Relaxed structures: Fm-3m BaO(100) on P-4m2 InGaP2(001) [zincblende (100)]

2 cells of BaO(100) on 2 of InGaP2(001), with [010] along [110]; the film is strained by +2.1% and +2.1% in the plane and −1.1% along its normal. The learned potential PET-MAD placed the film on the substrate, for up to three pairs of terminations. DFT then relaxed up to 6 Å on each side of the interface, with the rest of the substrate held and the rest of the film rigid, and the same atoms of each slab alone.

The interface (14 Ba, 8 Ga, 8 In, 14 O and 16 P atoms), relaxed in r2SCAN+rVV10:
60
Lattice="3.9847 3.9847 0 -3.9847 3.9847 0 0 0 53.76" pbc="T T F"
Ga -1.991 5.976 7.081
P -1.991 3.791 7.167
P 1.992 4.178 7.167
In -0.001 3.982 8.808
In -0.001 7.968 8.806
P -0.002 1.989 10.367
P 0.003 5.975 10.367
Ga -1.992 1.992 11.663
Ga 1.992 1.992 11.663
P -1.992 3.985 12.97
P 1.992 3.985 12.97
In 0 0 14.518
In 0 3.985 14.518
P 0 1.992 16.066
P 0 5.977 16.066
Ga -1.992 1.992 17.373
Ga 1.992 1.992 17.373
P -1.992 3.985 18.679
P 1.992 3.985 18.679
In 0 0 20.227
In 0 3.985 20.227
P 0 1.992 21.776
P 0 5.977 21.776
Ga -1.992 1.992 23.082
Ga 1.992 1.992 23.082
P -1.993 3.985 24.385
P 1.992 3.985 24.379
In -0.005 0.005 25.932
In 0.004 3.99 25.933
P 0.164 1.995 27.538
P -0.165 5.98 27.538
Ga -1.992 2.033 28.245
O -1.992 2.092 30.138
Ba 0.036 4.013 30.321
Ba 3.952 4.015 30.322
O 1.994 2.561 30.723
O -3.883 4.011 33.049
O -0.112 3.998 33.048
Ba -1.986 2.044 33.084
Ba 1.995 2.028 33.12
Ba 0.003 0.073 35.804
O -1.99 2.065 35.804
O 1.995 2.065 35.804
Ba 0.003 4.057 35.804
O 0.003 0.073 38.532
Ba -1.99 2.065 38.532
Ba 1.995 2.065 38.532
O 0.003 4.057 38.532
Ba 0.003 0.073 41.259
O -1.99 2.065 41.259
O 1.995 2.065 41.259
Ba 0.003 4.057 41.259
Ba -1.986 2.069 44.002
Ba 1.999 2.069 44.002
O -0.011 0.075 44.057
O -0.011 4.06 44.057
O -1.998 2.054 46.564
O 1.986 2.054 46.564
Ba 0 0.072 46.683
Ba 0 4.056 46.683

The strained slab of Fm-3m BaO(100) alone (14 Ba and 14 O atoms), relaxed in r2SCAN+rVV10:
28
Lattice="3.9847 3.9847 0 -3.9847 3.9847 0 0 0 30.24" pbc="T T F"
Ba -0.001 0.076 6.977
Ba -0.001 4.064 6.979
O 1.962 2.007 7.099
O 1.966 5.984 7.098
O -0.003 0.07 9.586
O -0.001 4.055 9.588
Ba -1.992 2.073 9.657
Ba 1.994 2.074 9.659
Ba 0.007 0.073 12.398
O -1.985 2.065 12.398
O 1.999 2.065 12.398
Ba 0.007 4.058 12.398
O 0.007 0.073 15.125
Ba -1.985 2.065 15.125
Ba 1.999 2.065 15.125
O 0.007 4.058 15.125
Ba 0.007 0.073 17.853
O -1.985 2.065 17.853
O 1.999 2.065 17.853
Ba 0.007 4.058 17.853
Ba -1.982 2.07 20.595
Ba 2.003 2.07 20.595
O -0.006 0.075 20.651
O -0.006 4.06 20.651
O -1.994 2.054 23.157
O 1.991 2.054 23.157
Ba 0.005 0.072 23.277
Ba 0.005 4.056 23.277

The interface (14 Ba, 8 Ga, 8 In, 14 O and 16 P atoms), relaxed in r2SCAN+rVV10:
60
Lattice="3.9847 3.9847 0 -3.9847 3.9847 0 0 0 53.76" pbc="T T F"
In -0.005 0.008 7.088
P -0.003 2.363 7.425
P -0.003 5.621 7.425
Ga 1.988 1.993 8.817
Ga 1.987 5.978 8.816
P -2.006 3.985 10.148
P 2.007 3.985 10.149
In 0 0 11.695
In 0 3.985 11.695
P 0 1.992 13.243
P 0 5.977 13.243
Ga -1.992 1.992 14.55
Ga 1.992 1.992 14.55
P -1.992 3.985 15.856
P 1.992 3.985 15.856
In 0 0 17.405
In 0 3.985 17.405
P 0 1.992 18.953
P 0 5.977 18.953
Ga -1.992 1.992 20.259
Ga 1.992 1.992 20.259
P -1.992 3.985 21.566
P 1.992 3.985 21.566
In 0 0 23.114
In 0 3.985 23.114
P -0.002 2.006 24.656
P -0.002 5.963 24.665
Ga -1.986 1.997 25.97
Ga 1.982 1.996 25.969
P -2.321 3.983 27.347
P 2.319 3.982 27.347
In -0.001 4.056 28.056
O 0.002 4.155 30.223
Ba -1.955 2.071 30.314
Ba 1.964 2.073 30.316
O 0.005 0.586 30.689
O -2.079 2.082 33.032
O 2.075 2.097 33.033
Ba 0.012 4.092 33.049
Ba 0.008 0.097 33.099
O 0.008 0.133 35.791
Ba -1.984 2.125 35.791
Ba 2.001 2.125 35.791
O 0.008 4.117 35.791
Ba 0.008 0.133 38.518
O -1.984 2.125 38.518
O 2.001 2.125 38.518
Ba 0.008 4.117 38.518
O 0.008 0.133 41.245
Ba -1.984 2.125 41.245
Ba 2.001 2.125 41.245
O 0.008 4.117 41.245
Ba 0.012 0.137 43.988
O -1.997 2.127 44.044
O 1.987 2.127 44.044
Ba 0.012 4.122 43.988
O 0 0.121 46.55
O 0 4.106 46.55
Ba -1.986 2.124 46.669
Ba 1.998 2.124 46.669
